Relaxed structures: PbAlS2F

The amount of O in PbAlS2F was varied, by putting it in place of one F atom in cells of 30 and 20 atoms. In each cell the atoms and the lattice relaxed.

O substituting for F in PbAlS2F (P4/mmm), 16.7% O, relaxed in PBEsol (Quantum ESPRESSO):
{"group": "Fmm2", "cell": {"a": 9.566, "b": 22.472, "c": 9.634}, "sites": [["Al", "8c", 0, 0.0774, 0.9231], ["Al", "8c", 0, 0.0837, 0.4159], ["Al", "8c", 0, 0.2483, 0.916], ["F", "4a", 0, 0, 0.4196], ["F", "8c", 0, 0.1649, 0.918], ["F", "8c", 0, 0.1685, 0.4094], ["O", "4a", 0, 0, 0.8873], ["Pb", "8d", 0.2176, 0, 0.6964], ["Pb", "16e", 0.2404, 0.166, 0.1713], ["S", "8b", 0.25, 0.25, 0.4095], ["S", "8c", 0, 0.0825, 0.1676], ["S", "8c", 0, 0.0896, 0.6594], ["S", "8c", 0, 0.249, 0.6639], ["S", "16e", 0.2483, 0.086, 0.4118]]}

O substituting for F in PbAlS2F (P4/mmm), 25% O, relaxed in PBEsol (Quantum ESPRESSO):
{"group": "I4/mmm", "cell": {"a": 9.635, "c": 7.38}, "sites": [["Al", "4d", 0, 0.5, 0.25], ["Al", "4e", 0, 0, 0.2414], ["F", "2b", 0, 0, 0.5], ["F", "4c", 0, 0.5, 0], ["O", "2a", 0, 0, 0], ["Pb", "8h", 0.2298, 0.2298, 0], ["S", "16n", 0, 0.2528, 0.2554]]}
